Relaxed structures: P63mc CdBr2(0001) [4H polytype] on Pnma SrGd2O4(100)

6 cells of CdBr2(0001) on 2 of SrGd2O4(100), with [1-100] along [010]; the film is strained by +0.1% and −0.1% in the plane and +0.5% along its normal. The learned potential PET-MAD placed the film on the substrate, for up to three pairs of terminations. DFT then relaxed up to 6 Å on each side of the interface, with the rest of the substrate held and the rest of the film rigid, and the same atoms of each slab alone.

The interface (48 Br, 24 Cd, 32 Gd, 64 O and 16 Sr atoms), relaxed in r2SCAN+rVV10:
184
Lattice="6.9009 0 0 0 11.9805 0 0 0 57.6" pbc="T T F"
Sr 0.867 7.939 6.73
Sr 4.317 7.939 6.73
O 2.589 9.642 6.964
O 6.04 9.642 6.964
O 2.587 6.229 7.643
O 6.037 6.229 7.643
Gd 0.861 10.694 8.174
Gd 4.311 10.694 8.174
O 0.863 0.871 8.354
O 4.314 0.871 8.354
Gd 0.864 4.712 8.375
Gd 4.314 4.712 8.375
O 2.589 3.558 8.964
O 6.04 3.558 8.964
O 0.864 8.555 9.156
O 4.314 8.555 9.156
Gd 2.588 1.353 9.616
Gd 6.039 1.353 9.616
O 2.588 11.008 9.72
O 6.039 11.008 9.72
Gd 2.589 7.381 9.782
Gd 6.04 7.381 9.782
O 0.861 5.789 10.239
O 4.311 5.789 10.239
O 0.863 2.147 11.133
O 4.314 2.147 11.133
Sr 2.587 4.106 11.519
Sr 6.038 4.106 11.519
Sr 0.864 10.271 11.471
Sr 4.314 10.271 11.471
O 2.587 8.071 11.863
O 6.038 8.071 11.863
O 2.588 11.764 12.671
O 6.038 11.764 12.671
Gd 0.863 7.316 13.15
Gd 4.313 7.316 13.15
Gd 0.863 1.348 13.235
Gd 4.313 1.348 13.235
O 0.863 5.039 13.254
O 4.313 5.039 13.254
O 2.588 2.597 13.875
O 6.038 2.597 13.875
O 0.863 9.384 14.089
O 4.313 9.384 14.089
O 2.588 6.941 14.71
O 6.038 6.941 14.71
Gd 2.588 10.633 14.729
Gd 6.038 10.633 14.729
Gd 2.588 4.664 14.814
Gd 6.038 4.664 14.814
O 0.863 0.216 15.293
O 4.313 0.216 15.293
O 0.863 3.839 16.136
O 4.313 3.839 16.136
Sr 2.588 1.79 16.495
Sr 6.038 1.79 16.495
Sr 0.863 7.78 16.496
Sr 4.313 7.78 16.496
O 2.588 9.829 16.855
O 6.038 9.829 16.855
O 2.588 6.207 17.698
O 6.038 6.207 17.698
Gd 0.863 10.654 18.177
Gd 4.313 10.654 18.177
O 0.863 0.951 18.281
O 4.313 0.951 18.281
Gd 0.863 4.642 18.262
Gd 4.313 4.642 18.262
O 2.588 3.394 18.902
O 6.038 3.394 18.902
O 0.863 8.587 19.116
O 4.313 8.587 19.116
O 2.588 11.03 19.737
O 6.038 11.03 19.737
Gd 2.588 1.326 19.841
Gd 6.038 1.326 19.841
Gd 2.588 7.338 19.757
Gd 6.038 7.338 19.757
O 0.863 5.774 20.32
O 4.313 5.774 20.32
O 0.863 2.139 21.156
O 4.313 2.138 21.158
Sr 2.587 4.269 21.529
Sr 6.037 4.269 21.529
Sr 0.862 10.095 21.491
Sr 4.312 10.097 21.492
O 2.587 8.167 21.884
O 6.038 8.167 21.884
O 2.588 11.746 22.782
O 6.036 11.746 22.782
Gd 0.861 1.375 23.233
Gd 4.311 1.383 23.241
O 0.862 5.009 23.301
O 4.312 5.005 23.3
Gd 0.861 7.342 23.39
Gd 4.312 7.339 23.388
O 2.581 2.559 23.912
O 6.042 2.558 23.911
O 0.861 9.538 24.059
O 4.312 9.535 24.058
O 2.587 6.889 24.726
O 6.037 6.889 24.726
Gd 2.588 10.684 24.688
Gd 6.036 10.684 24.687
Gd 2.582 4.7 24.881
Gd 6.041 4.7 24.881
O 4.311 0.248 25.399
O 0.861 0.255 25.408
O 0.862 3.709 26.119
O 4.313 3.655 26.111
Sr 2.583 1.909 26.312
Sr 6.038 1.907 26.311
Br 4.258 8.73 28.726
Br 0.813 6.633 28.756
Br 0.83 10.758 28.829
Br 4.305 0.771 28.999
Br 4.259 4.652 28.957
Br 0.844 2.616 29.101
Cd 6.581 8.649 30.24
Cd 3.109 6.695 30.329
Cd 3.138 10.621 30.396
Cd 6.545 4.783 30.466
Cd 6.649 0.675 30.692
Cd 3.179 2.765 30.699
Br 1.951 8.664 31.908
Br 5.404 6.797 31.965
Br 5.448 10.605 31.972
Br 2.101 0.616 32.11
Br 5.49 2.736 32.15
Br 1.923 4.772 32.064
Br 4.31 0.711 35.188
Br 0.86 2.708 35.188
Br 4.31 4.705 35.188
Br 0.86 6.701 35.188
Br 4.31 8.698 35.188
Br 0.86 10.695 35.188
Cd 2.009 0.712 36.763
Cd 5.46 2.709 36.763
Cd 2.009 4.706 36.763
Cd 5.46 6.703 36.763
Cd 2.009 8.699 36.763
Cd 5.46 10.696 36.763
Br 6.61 0.713 38.337
Br 3.16 2.709 38.337
Br 6.61 4.706 38.337
Br 3.16 6.703 38.337
Br 6.61 8.7 38.337
Br 3.16 10.696 38.337
Br 4.313 0.714 41.528
Br 0.863 2.71 41.528
Br 4.313 4.707 41.528
Br 0.863 6.704 41.528
Br 4.313 8.701 41.528
Br 0.863 10.697 41.528
Cd 6.613 0.712 43.102
Cd 3.163 2.708 43.102
Cd 6.613 4.705 43.102
Cd 3.163 6.702 43.102
Cd 6.613 8.699 43.102
Cd 3.163 10.695 43.102
Br 2.011 0.712 44.675
Br 5.462 2.709 44.675
Br 2.011 4.706 44.675
Br 5.462 6.702 44.675
Br 2.011 8.699 44.675
Br 5.462 10.696 44.675
Br 4.319 0.714 47.815
Br 0.868 2.71 47.815
Br 4.319 4.707 47.815
Br 0.868 6.704 47.815
Br 4.319 8.701 47.815
Br 0.868 10.697 47.815
Cd 2.018 0.716 49.378
Cd 5.469 2.712 49.378
Cd 2.018 4.709 49.378
Cd 5.469 6.706 49.378
Cd 2.018 8.703 49.378
Cd 5.469 10.699 49.378
Br 6.617 0.716 50.944
Br 3.167 2.712 50.944
Br 6.617 4.709 50.944
Br 3.167 6.706 50.944
Br 6.617 8.703 50.944
Br 3.167 10.699 50.944

The strained slab of P63mc CdBr2(0001) [4H polytype] alone (48 Br and 24 Cd atoms), relaxed in r2SCAN+rVV10:
72
Lattice="6.9009 0 0 0 11.9805 0 0 0 35.84" pbc="T T F"
Br 4.295 0.691 6.901
Br 0.846 2.688 6.901
Br 4.295 4.684 6.9
Br 0.843 6.68 6.902
Br 4.294 8.682 6.898
Br 0.84 10.676 6.897
Cd 6.596 0.693 8.465
Cd 3.147 2.688 8.467
Cd 6.596 4.683 8.465
Cd 3.147 6.683 8.463
Cd 6.596 8.679 8.468
Cd 3.142 10.678 8.465
Br 1.994 0.692 10.026
Br 5.446 2.685 10.029
Br 1.996 4.684 10.026
Br 5.448 6.677 10.026
Br 1.996 8.677 10.025
Br 5.442 10.675 10.023
Br 4.302 0.692 13.187
Br 0.852 2.689 13.187
Br 4.302 4.686 13.187
Br 0.852 6.682 13.187
Br 4.302 8.679 13.187
Br 0.852 10.676 13.187
Cd 2.001 0.693 14.762
Cd 5.452 2.69 14.762
Cd 2.001 4.687 14.762
Cd 5.452 6.684 14.762
Cd 2.001 8.68 14.762
Cd 5.452 10.677 14.762
Br 6.602 0.694 16.335
Br 3.152 2.69 16.335
Br 6.602 4.687 16.335
Br 3.152 6.684 16.335
Br 6.602 8.681 16.335
Br 3.152 10.677 16.335
Br 4.305 0.695 19.527
Br 0.855 2.691 19.527
Br 4.305 4.688 19.527
Br 0.855 6.685 19.527
Br 4.305 8.682 19.527
Br 0.855 10.678 19.527
Cd 6.605 0.693 21.101
Cd 3.155 2.689 21.101
Cd 6.605 4.686 21.101
Cd 3.155 6.683 21.101
Cd 6.605 8.68 21.101
Cd 3.155 10.677 21.101
Br 2.003 0.693 22.674
Br 5.454 2.69 22.674
Br 2.003 4.687 22.674
Br 5.454 6.684 22.674
Br 2.003 8.68 22.674
Br 5.454 10.677 22.674
Br 4.311 0.695 25.814
Br 0.86 2.692 25.814
Br 4.311 4.688 25.814
Br 0.86 6.685 25.814
Br 4.311 8.682 25.814
Br 0.86 10.678 25.814
Cd 2.01 0.697 27.377
Cd 5.461 2.693 27.377
Cd 2.01 4.69 27.377
Cd 5.461 6.687 27.377
Cd 2.01 8.684 27.377
Cd 5.461 10.681 27.377
Br 6.609 0.697 28.942
Br 3.159 2.693 28.942
Br 6.609 4.69 28.942
Br 3.159 6.687 28.942
Br 6.609 8.684 28.942
Br 3.159 10.68 28.942
